Relaxed surfaces of Sc2AsSe (P63/mmc)

Miller indices refer to the conventional cell with roughly a = 3.9 Å, c = 12.9 Å. A slab's termination, or an adsorbate's site, needn't be the most stable one. Unless it was free, the lattice is the bulk crystal's, which may come from another functional.

A (10-10) slab (8 As, 16 Sc and 8 Se atoms), relaxed in r2SCAN:
32
Lattice="3.843 0 0 0 12.8992 0 0 0 29.3219" pbc="T T F"
Se 1.921 3.225 7.601
Sc 0 1.613 8.762
Sc 0 4.836 8.762
As 1.921 6.487 9.563
As 1.921 12.861 9.563
Se 0 3.225 10.91
Sc 0 7.8 10.862
Sc 0 11.549 10.862
Se 1.921 9.674 11.731
Sc 1.921 1.48 11.948
Sc 1.921 4.97 11.948
As 0 0.022 13.046
As 0 6.428 13.046
Sc 1.921 7.964 14.072
Sc 1.921 11.384 14.072
Se 1.921 3.225 14.153
Sc 0 1.515 15.249
Sc 0 4.935 15.249
Se 0 9.674 15.169
As 1.921 6.471 16.276
As 1.921 12.877 16.276
Sc 0 7.93 17.374
Sc 0 11.419 17.374
Se 0 3.225 17.591
Se 1.921 9.674 18.412
Sc 1.921 1.35 18.46
Sc 1.921 5.099 18.46
As 0 0.038 19.759
As 0 6.412 19.759
Sc 1.921 8.063 20.56
Sc 1.921 11.286 20.56
Se 0 9.674 21.721

A (10-11) slab (8 As, 16 Sc and 8 Se atoms), relaxed in r2SCAN with the first 15 atoms held:
32
Lattice="3.843 0 0 1.9215 13.3216 0 0 0 28.9684" pbc="T T F"
Se 1.921 7.982 11.851
As 3.843 4.582 12.119
Se 1.921 1.182 12.388
Sc 1.921 12.548 13.029
Sc 1.921 5.748 13.566
As 3.843 10.827 13.731
Sc 3.843 2.584 13.895
Sc 1.921 9.107 14.432
Se 3.843 7.15 15.073
As 1.921 3.751 15.342
Se 3.843 0.351 15.61
Sc 3.843 11.716 16.251
Sc 3.843 4.917 16.788
As 1.921 9.996 16.953
Sc 1.921 1.753 17.118
Sc 3.843 4.159 7.892
As 1.921 5.606 8.785
Se 3.843 1.893 9.151
Sc 1.921 0.026 10.018
Sc 3.843 6.498 10.419
As 1.921 11.577 10.353
Sc 1.921 3.417 10.652
Sc 3.843 9.986 11.315
Sc 3.843 8.316 17.626
Se 1.921 6.377 18.205
As 3.843 2.901 18.655
Se 3.843 12.783 18.786
Sc 1.921 10.974 19.333
Sc 1.921 4.277 19.868
As 3.843 9.254 20.277
Sc 1.921 7.454 20.668
Se 3.843 5.582 21.384

A (20-21) slab (14 As, 28 Sc and 14 Se atoms), relaxed in r2SCAN with the first 27 atoms held:
56
Lattice="3.843 0 0 1.9215 26.0121 0 0 0 28.7064" pbc="T T F"
Sc 3.843 20.1 11.682
As 3.843 5.545 12.042
Sc 1.921 13.562 11.957
Sc 3.843 23.54 12.126
Sc 1.921 17.002 12.401
Se 1.921 2.205 12.729
As 3.843 11.942 12.867
Se 1.921 21.678 13.004
Sc 1.921 6.882 13.333
Sc 3.843 0.343 13.608
As 3.843 18.338 13.692
Sc 1.921 10.321 13.776
Sc 3.843 3.783 14.052
Se 1.921 14.998 14.38
As 3.843 24.735 14.517
Se 3.843 8.459 14.655
Sc 1.921 19.675 14.983
As 1.921 5.119 15.343
Sc 3.843 13.136 15.258
Sc 1.921 23.114 15.427
Sc 3.843 16.576 15.702
Se 3.843 1.779 16.03
As 1.921 11.516 16.168
Se 3.843 21.253 16.305
Sc 3.843 6.456 16.634
Sc 3.843 25.929 16.909
As 1.921 17.912 16.993
Sc 3.843 4.568 7.877
Se 1.921 15.874 7.899
As 1.921 6.106 8.594
Sc 3.843 14.113 8.831
Sc 3.843 17.335 9.263
Se 3.843 2.503 9.434
As 1.921 12.357 9.406
Sc 3.843 7.216 10.09
As 1.921 18.888 10.259
Sc 1.921 0.755 10.526
Sc 3.843 10.875 10.529
Sc 1.921 4.195 10.74
As 1.921 25.049 11.045
Se 1.921 8.926 11.208
Se 3.843 15.427 11.162
Sc 3.843 9.929 17.045
Sc 1.921 3.474 17.308
Se 3.843 14.503 17.647
Se 1.921 8.067 17.858
As 1.921 24.385 17.989
Sc 3.843 19.364 18.143
Sc 1.921 12.778 18.41
Sc 3.843 22.619 18.583
As 3.843 4.631 18.774
Se 1.921 20.833 19.51
As 3.843 11.183 19.558
Sc 1.921 6.196 19.775
Sc 1.921 9.444 20.167
Se 3.843 7.674 21.113

A (10-12) slab (8 As, 16 Sc and 8 Se atoms), relaxed in r2SCAN:
32
Lattice="3.843 0 0 0 14.5153 0 0 0 27.1116" pbc="T T F"
Sc 0 3.051 7.776
Se 0 0.613 8.623
As 1.921 4.233 8.971
As 0 11.358 9.031
Sc 1.921 13.139 9.085
Se 0 7.625 9.623
Sc 1.921 9.511 9.598
Sc 1.921 1.787 10.414
Sc 0 5.035 10.681
Se 1.921 13.787 11.662
Sc 0 11.738 11.835
As 0 2.677 12.036
As 1.921 9.931 12.154
Sc 0 8.067 12.309
Se 1.921 6.026 12.516
Sc 0 0.356 13.416
Sc 1.921 3.476 13.695
Se 0 12.321 14.596
Sc 1.921 10.28 14.803
As 0 8.416 14.958
As 1.921 1.155 15.076
Sc 1.921 6.609 15.277
Se 0 4.56 15.45
Sc 1.921 13.313 16.431
Sc 0 2.045 16.698
Sc 0 8.836 17.514
Se 1.921 10.722 17.488
Sc 0 5.208 18.026
As 1.921 6.99 18.081
As 0 14.114 18.14
Se 1.921 3.219 18.488
Sc 1.921 0.781 19.336
